Relaxed structures: Zn0.5625Mg0.4375S/ZnSe on GaAs(110)

Each layer is strained to the substrate's lattice, and an alloy is one quasirandom cell.

Bulk Zn0.5625Mg0.4375S, strained in its (110) plane (7 Mg, 16 S and 9 Zn atoms), relaxed in r2SCAN+rVV10:
32
Lattice="7.9917 0 0 0 11.302 0 0 0 7.5964" pbc="T T T"
S 6.053 4.338 0.948
S 1.988 9.895 0.948
S 1.937 4.262 1.008
Zn 0.027 5.658 0.969
Mg 3.975 5.679 0.97
S 5.997 9.966 1.006
Zn 0.021 11.239 0.971
Zn 3.969 11.259 0.972
S 0.072 1.362 2.849
S 3.935 1.448 2.805
Zn 1.967 2.789 2.845
Mg 6.038 2.794 2.834
S -0.001 7.106 2.837
S 3.996 7.235 2.846
Zn 1.964 8.474 2.834
Zn 6.024 8.49 2.84
S 1.94 4.245 4.701
S 6.05 4.322 4.745
Zn 0.026 5.658 4.719
Mg 3.973 5.675 4.723
S 1.92 9.838 4.746
S 6.061 9.909 4.7
Zn 0.02 11.233 4.724
Mg 3.966 11.221 4.724
S 7.981 1.293 6.645
S 0.078 7.032 6.649
S 3.938 7.169 6.645
S 3.993 1.375 6.69
Mg 1.956 2.761 6.67
Mg 6.021 2.789 6.66
Zn 1.968 8.465 6.656
Mg 6.041 8.458 6.665

A superlattice of the two layers (14 Mg, 32 S, 32 Se and 50 Zn atoms), relaxed in r2SCAN:
128
Lattice="7.9917 0 0 0 11.302 0 0 0 31.1582" pbc="T T T"
S 6.068 4.262 0.918
S 1.947 4.207 0.969
Zn 0.025 5.593 0.991
Mg 3.998 5.592 0.954
S 2.01 9.888 0.977
S 6.008 9.915 0.97
Zn 0.031 11.2 0.999
Zn 3.991 11.224 0.989
S 3.951 1.403 2.818
Zn 1.978 2.734 2.806
Mg 6.046 2.73 2.812
S 0.012 7.051 2.843
S 4.007 7.162 2.822
Zn 1.98 8.415 2.83
Zn 6.031 8.426 2.802
S 0.079 1.315 2.869
S 1.958 4.193 4.67
S 6.06 4.263 4.72
Zn 0.037 5.601 4.715
Mg 3.987 5.621 4.714
S 1.944 9.779 4.745
S 6.072 9.846 4.672
Zn 0.036 11.17 4.728
Mg 3.987 11.167 4.722
S 0.01 1.239 6.641
Mg 1.978 2.705 6.628
Mg 6.042 2.731 6.631
S 0.081 6.976 6.646
S 3.951 7.101 6.643
Mg 6.044 8.401 6.641
S 4.014 1.323 6.678
Zn 1.979 8.401 6.655
S 6.061 4.269 8.527
S 2.003 9.838 8.536
S 1.952 4.198 8.57
Zn 0.035 5.594 8.558
Mg 3.985 5.616 8.567
S 6.006 9.904 8.579
Zn 0.032 11.181 8.562
Zn 3.982 11.211 8.561
S 0.077 1.304 10.437
S 3.946 1.392 10.395
Zn 1.975 2.732 10.41
Mg 6.042 2.736 10.418
S 0.008 7.049 10.418
Zn 1.977 8.413 10.416
Zn 6.032 8.433 10.414
S 4.007 7.164 10.453
S 1.95 4.205 12.252
S 6.055 4.27 12.322
Zn 0.03 5.599 12.299
Mg 3.981 5.609 12.338
S 1.941 9.781 12.327
S 6.066 9.851 12.278
Zn 0.032 11.172 12.317
Mg 3.982 11.168 12.31
S 0.001 1.29 14.198
S 4.001 1.357 14.244
Mg 1.979 2.721 14.19
Mg 6.02 2.737 14.224
S 0.068 6.99 14.21
Zn 1.972 8.381 14.219
Mg 6.024 8.371 14.212
S 3.936 7.077 14.283
Zn 0.001 0.031 16.169
Zn 3.976 0.042 16.178
Se 1.995 4.284 16.217
Se 5.987 4.324 16.225
Zn 0.019 5.714 16.176
Zn 3.969 5.73 16.188
Se 1.987 9.896 16.171
Se 5.985 9.941 16.226
Se 3.976 1.464 18.178
Se 7.976 1.468 18.164
Zn 1.982 2.885 18.213
Zn 5.973 2.89 18.202
Se 3.977 7.125 18.2
Se 7.975 7.125 18.182
Zn 1.979 8.537 18.203
Zn 5.974 8.538 18.217
Zn 3.973 0.062 20.182
Zn 7.966 0.066 20.172
Se 1.976 4.297 20.203
Se 5.973 4.294 20.2
Zn 3.974 5.707 20.186
Zn 7.968 5.71 20.178
Se 1.973 9.956 20.19
Se 5.972 9.954 20.205
Se 3.973 1.47 22.188
Se 7.969 1.469 22.182
Zn 1.973 2.882 22.196
Zn 5.971 2.88 22.193
Se 3.973 7.128 22.179
Se 7.969 7.122 22.184
Zn 1.971 8.539 22.187
Zn 5.972 8.537 22.196
Zn 3.978 0.058 24.191
Zn 7.975 0.059 24.186
Se 1.982 4.296 24.194
Se 5.978 4.299 24.186
Zn 3.978 5.709 24.169
Zn 7.976 5.711 24.188
Se 1.98 9.947 24.19
Se 5.978 9.948 24.196
Se 3.988 1.473 26.186
Se 7.983 1.477 26.18
Zn 1.99 2.887 26.198
Zn 5.984 2.887 26.182
Se 3.987 7.118 26.164
Se 7.984 7.117 26.19
Zn 1.989 8.532 26.189
Zn 5.985 8.531 26.192
Zn 3.996 0.059 28.182
Zn 7.989 0.058 28.169
Se 1.999 4.283 28.209
Se 5.995 4.282 28.192
Zn 0.001 5.708 28.19
Zn 3.997 5.71 28.158
Se 1.994 9.95 28.185
Se 5.997 9.945 28.189
Se 4.005 7.162 30.117
Se 0.005 1.41 30.201
Se 4.005 1.442 30.201
Zn 1.984 2.859 30.214
Zn 6.021 2.871 30.202
Se 0.014 7.108 30.201
Zn 1.995 8.56 30.205
Zn 6.018 8.561 30.215
